Relaxed structures from a DFT study of SiH3 adsorbed on Mo(110) precovered with 7.1 F per nm²

They can include metastable forms and reference structures, such as a clean host or a free molecule. Learned potentials proposed many of the starting structures, and made any amorphous part.

A slab (F8H3Mo64Si), relaxed in rev-vdW-DF2 with the first 32 atoms held:
76
Lattice="10.9074 0 0 -3.6358 10.2836 0 0 0 22.5" pbc="T T F"
Mo 0 0 6
Mo 2.727 0 6
Mo 5.454 0 6
Mo 8.181 0 6
Mo -0.909 2.571 6
Mo 1.818 2.571 6
Mo 4.545 2.571 6
Mo 7.272 2.571 6
Mo -1.818 5.142 6
Mo 0.909 5.142 6
Mo 3.636 5.142 6
Mo 6.363 5.142 6
Mo -2.727 7.713 6
Mo 0 7.713 6
Mo 2.727 7.713 6
Mo 5.454 7.713 6
Mo 0.909 1.285 8.226
Mo 3.636 1.285 8.226
Mo 6.363 1.285 8.226
Mo 9.089 1.285 8.226
Mo 0 3.856 8.226
Mo 2.727 3.856 8.226
Mo 5.454 3.856 8.226
Mo 8.181 3.856 8.226
Mo -0.909 6.427 8.226
Mo 1.818 6.427 8.226
Mo 4.545 6.427 8.226
Mo 7.272 6.427 8.226
Mo -1.818 8.998 8.226
Mo 0.909 8.998 8.226
Mo 3.636 8.998 8.226
Mo 6.363 8.998 8.226
Mo 5.444 0.007 10.444
Mo 8.173 0.011 10.409
Mo -0.903 2.587 10.411
Mo 4.536 2.581 10.431
Mo 3.625 5.142 10.437
Mo 2.718 7.702 10.423
Mo 8.168 7.721 10.445
Mo 2.72 0.012 10.505
Mo 10.898 0.012 10.497
Mo 1.808 2.577 10.498
Mo 7.265 2.585 10.455
Mo 0.899 5.151 10.517
Mo 6.351 5.157 10.487
Mo 9.075 5.162 10.511
Mo -0.006 7.721 10.495
Mo 5.442 7.703 10.467
Mo 6.25 1.316 12.611
Mo 9.014 1.341 12.632
Mo 8.204 3.792 12.613
Mo 5.357 3.901 12.606
Mo 0.917 8.982 12.637
Mo 3.598 9.046 12.598
Mo 6.392 9.023 12.557
Mo 3.683 1.23 12.679
Mo 0.736 1.425 12.687
Mo -0.072 3.832 12.653
Mo 2.825 3.832 12.656
Mo 1.916 6.399 12.658
Mo 4.446 6.532 12.666
Mo 7.191 6.458 12.696
Mo -1.124 6.574 12.693
Mo -1.856 8.973 12.665
F 2.369 2.115 14.115
F 6.907 4.539 14.09
F 1.498 4.699 14.07
F -1.181 4.878 14.142
F 0.639 7.286 14.098
F -3.063 9.885 14.143
F -0.313 9.865 14.131
F 5.79 6.833 14.285
H 9.25 1.063 14.441
H 3.918 8.891 14.408
Si 7.719 0.305 14.524
H 7.684 0.308 16.016

A slab (F8H3Mo64Si), relaxed in rev-vdW-DF2 with the first 32 atoms held:
76
Lattice="10.9074 0 0 -3.6358 10.2836 0 0 0 22.5" pbc="T T F"
Mo 0 0 6
Mo 2.727 0 6
Mo 5.454 0 6
Mo 8.181 0 6
Mo -0.909 2.571 6
Mo 1.818 2.571 6
Mo 4.545 2.571 6
Mo 7.272 2.571 6
Mo -1.818 5.142 6
Mo 0.909 5.142 6
Mo 3.636 5.142 6
Mo 6.363 5.142 6
Mo -2.727 7.713 6
Mo 0 7.713 6
Mo 2.727 7.713 6
Mo 5.454 7.713 6
Mo 0.909 1.285 8.226
Mo 3.636 1.285 8.226
Mo 6.363 1.285 8.226
Mo 9.089 1.285 8.226
Mo 0 3.856 8.226
Mo 2.727 3.856 8.226
Mo 5.454 3.856 8.226
Mo 8.181 3.856 8.226
Mo -0.909 6.427 8.226
Mo 1.818 6.427 8.226
Mo 4.545 6.427 8.226
Mo 7.272 6.427 8.226
Mo -1.818 8.998 8.226
Mo 0.909 8.998 8.226
Mo 3.636 8.998 8.226
Mo 6.363 8.998 8.226
Mo 2.723 0.013 10.417
Mo 1.81 2.59 10.437
Mo 4.564 2.593 10.403
Mo 7.262 2.577 10.446
Mo 9.991 2.573 10.437
Mo 8.166 7.697 10.408
Mo 5.448 0.008 10.472
Mo 8.169 0.008 10.484
Mo 0.89 5.147 10.508
Mo 3.623 5.146 10.494
Mo 9.078 5.144 10.49
Mo 6.355 5.152 10.514
Mo -0.025 7.722 10.491
Mo 2.698 7.733 10.468
Mo 5.439 7.718 10.498
Mo 7.262 10.28 10.463
Mo 3.556 1.32 12.55
Mo 6.193 1.334 12.642
Mo 0.811 1.38 12.641
Mo 8.982 1.351 12.624
Mo 2.74 3.846 12.632
Mo 1.821 6.493 12.647
Mo 7.288 6.507 12.64
Mo -1.861 9.022 12.594
Mo 6.391 9.002 12.607
Mo 5.465 3.752 12.661
Mo 8.247 3.765 12.653
Mo 0.02 3.859 12.675
Mo -1.077 6.519 12.668
Mo 4.348 6.572 12.694
Mo 3.609 9.011 12.659
Mo 0.873 9.086 12.71
F 6.95 4.724 14.033
F 1.495 4.713 14.112
F 4.247 4.742 14.097
F 5.962 7.214 14.139
F 0.605 7.35 14.145
F 5.18 9.937 14.089
F -1.205 4.78 14.155
F 2.446 9.9 14.193
H -1.943 9.096 14.443
Si 2.317 0.384 14.489
H 0.792 1.221 14.484
H 2.478 0.386 15.974

A slab (F8H3Mo64Si), relaxed in rev-vdW-DF2 with the first 32 atoms held:
76
Lattice="10.9074 0 0 -3.6358 10.2836 0 0 0 22.5" pbc="T T F"
Mo 0 0 6
Mo 2.727 0 6
Mo 5.454 0 6
Mo 8.181 0 6
Mo -0.909 2.571 6
Mo 1.818 2.571 6
Mo 4.545 2.571 6
Mo 7.272 2.571 6
Mo -1.818 5.142 6
Mo 0.909 5.142 6
Mo 3.636 5.142 6
Mo 6.363 5.142 6
Mo -2.727 7.713 6
Mo 0 7.713 6
Mo 2.727 7.713 6
Mo 5.454 7.713 6
Mo 0.909 1.285 8.226
Mo 3.636 1.285 8.226
Mo 6.363 1.285 8.226
Mo 9.089 1.285 8.226
Mo 0 3.856 8.226
Mo 2.727 3.856 8.226
Mo 5.454 3.856 8.226
Mo 8.181 3.856 8.226
Mo -0.909 6.427 8.226
Mo 1.818 6.427 8.226
Mo 4.545 6.427 8.226
Mo 7.272 6.427 8.226
Mo -1.818 8.998 8.226
Mo 0.909 8.998 8.226
Mo 3.636 8.998 8.226
Mo 6.363 8.998 8.226
Mo 8.181 0.008 10.392
Mo -0.887 2.59 10.416
Mo 3.628 5.152 10.428
Mo 2.699 7.705 10.433
Mo 8.156 7.72 10.445
Mo 0 0.026 10.466
Mo 2.726 0.015 10.496
Mo 5.444 0.005 10.455
Mo 1.831 2.574 10.496
Mo 4.55 2.585 10.489
Mo 7.249 2.584 10.485
Mo 0.918 5.15 10.5
Mo 6.342 5.164 10.499
Mo 9.08 5.155 10.461
Mo -0.013 7.704 10.474
Mo 5.449 7.722 10.477
Mo 6.431 1.311 12.649
Mo 9.066 1.295 12.62
Mo -0.159 3.883 12.613
Mo 8.249 3.859 12.58
Mo 4.441 6.465 12.641
Mo -1.898 8.987 12.593
Mo 3.528 9.046 12.583
Mo 6.267 8.963 12.632
Mo 0.798 1.23 12.7
Mo 3.643 1.169 12.654
Mo 2.766 3.858 12.666
Mo 5.29 3.95 12.682
Mo 1.894 6.38 12.66
Mo 7.326 6.427 12.683
Mo -1.037 6.578 12.655
Mo 0.88 9.002 12.687
H -0.498 2.184 13.755
F 2.473 2.233 14.076
F 1.414 4.688 14.084
F 6.986 4.694 14.075
F 0.582 7.221 14.117
F 6.006 7.245 14.138
F 5.445 2.396 14.174
F -2.486 10.091 14.285
F 0.403 10.195 14.328
H 3.611 8.839 14.409
Si 8.123 0.02 14.49
H 8.192 0.006 15.983

A slab (F8H3Mo64Si), relaxed in rev-vdW-DF2 with the first 32 atoms held:
76
Lattice="10.9074 0 0 -3.6358 10.2836 0 0 0 22.5" pbc="T T F"
Mo 0 0 6
Mo 2.727 0 6
Mo 5.454 0 6
Mo 8.181 0 6
Mo -0.909 2.571 6
Mo 1.818 2.571 6
Mo 4.545 2.571 6
Mo 7.272 2.571 6
Mo -1.818 5.142 6
Mo 0.909 5.142 6
Mo 3.636 5.142 6
Mo 6.363 5.142 6
Mo -2.727 7.713 6
Mo 0 7.713 6
Mo 2.727 7.713 6
Mo 5.454 7.713 6
Mo 0.909 1.285 8.226
Mo 3.636 1.285 8.226
Mo 6.363 1.285 8.226
Mo 9.089 1.285 8.226
Mo 0 3.856 8.226
Mo 2.727 3.856 8.226
Mo 5.454 3.856 8.226
Mo 8.181 3.856 8.226
Mo -0.909 6.427 8.226
Mo 1.818 6.427 8.226
Mo 4.545 6.427 8.226
Mo 7.272 6.427 8.226
Mo -1.818 8.998 8.226
Mo 0.909 8.998 8.226
Mo 3.636 8.998 8.226
Mo 6.363 8.998 8.226
Mo 8.204 0.03 10.414
Mo 0.888 5.113 10.419
Mo 2.737 7.711 10.408
Mo 5.463 7.72 10.425
Mo 5.462 0.021 10.463
Mo 1.862 2.545 10.523
Mo -0.879 2.558 10.459
Mo 4.562 2.567 10.521
Mo 7.268 2.595 10.471
Mo 3.638 5.139 10.452
Mo 6.375 5.152 10.494
Mo 9.082 5.15 10.479
Mo -2.709 7.702 10.486
Mo 0.014 7.705 10.49
Mo -3.629 10.277 10.462
Mo -0.897 10.276 10.488
Mo 3.599 8.934 12.529
Mo 9.008 1.319 12.59
Mo -0.105 3.913 12.592
Mo 2.748 3.897 12.628
Mo 1.844 6.336 12.567
Mo 0.943 8.917 12.624
Mo 6.437 8.941 12.623
Mo -1.795 9.062 12.603
Mo 6.434 1.101 12.663
Mo 0.973 1.232 12.683
Mo 8.223 3.675 12.672
Mo 5.422 3.926 12.687
Mo -0.877 6.274 12.732
Mo 4.657 6.389 12.686
Mo 7.238 6.583 12.665
Mo 3.742 1.177 12.773
F 10.206 0.419 14.087
F 1.13 3.034 14.063
F 3.915 3.06 14.146
F -0.546 8.175 14.083
F 2.212 0.506 14.244
F 5.196 0.904 14.33
F 6.838 3.807 14.253
F 8.521 6.157 14.252
H 1.87 6.314 14.426
H 4.488 6.305 14.519
Si 3.141 7.425 14.483
H 3.067 7.611 15.962

A slab (F8Mo64), relaxed in rev-vdW-DF2 with the first 32 atoms held:
72
Lattice="10.9074 0 0 -3.6358 10.2836 0 0 0 22.5" pbc="T T F"
Mo 0 0 6
Mo 2.727 0 6
Mo 5.454 0 6
Mo 8.181 0 6
Mo -0.909 2.571 6
Mo 1.818 2.571 6
Mo 4.545 2.571 6
Mo 7.272 2.571 6
Mo -1.818 5.142 6
Mo 0.909 5.142 6
Mo 3.636 5.142 6
Mo 6.363 5.142 6
Mo -2.727 7.713 6
Mo 0 7.713 6
Mo 2.727 7.713 6
Mo 5.454 7.713 6
Mo 0.909 1.285 8.226
Mo 3.636 1.285 8.226
Mo 6.363 1.285 8.226
Mo 9.089 1.285 8.226
Mo 0 3.856 8.226
Mo 2.727 3.856 8.226
Mo 5.454 3.856 8.226
Mo 8.181 3.856 8.226
Mo -0.909 6.427 8.226
Mo 1.818 6.427 8.226
Mo 4.545 6.427 8.226
Mo 7.272 6.427 8.226
Mo -1.818 8.998 8.226
Mo 0.909 8.998 8.226
Mo 3.636 8.998 8.226
Mo 6.363 8.998 8.226
Mo 8.195 0.002 10.436
Mo 0.908 5.13 10.439
Mo 3.652 5.134 10.436
Mo 2.73 7.704 10.43
Mo 5.456 7.704 10.425
Mo 5.461 0.012 10.461
Mo 1.854 2.547 10.513
Mo -0.882 2.557 10.451
Mo 4.559 2.566 10.526
Mo 7.271 2.592 10.467
Mo 6.379 5.147 10.489
Mo -1.82 5.152 10.478
Mo -2.716 7.705 10.489
Mo 0.003 7.71 10.491
Mo -0.904 10.282 10.478
Mo 7.272 10.28 10.454
Mo 3.619 8.92 12.534
Mo 6.443 1.111 12.641
Mo 9.007 1.331 12.595
Mo -0.096 3.918 12.599
Mo 2.73 3.917 12.646
Mo 1.884 6.337 12.554
Mo 4.606 6.421 12.613
Mo 7.194 6.591 12.649
Mo 0.96 8.887 12.597
Mo 6.427 8.957 12.633
Mo -1.8 9.08 12.605
Mo 0.972 1.241 12.666
Mo 3.747 1.189 12.746
Mo 8.228 3.684 12.669
Mo 5.418 3.973 12.673
Mo -0.836 6.278 12.728
F 10.19 0.406 14.091
F 1.145 3.021 14.063
F 3.915 3.024 14.123
F -0.532 8.171 14.068
F 2.197 0.465 14.215
F 6.837 3.821 14.242
F 8.518 6.161 14.205
F 5.181 0.843 14.302
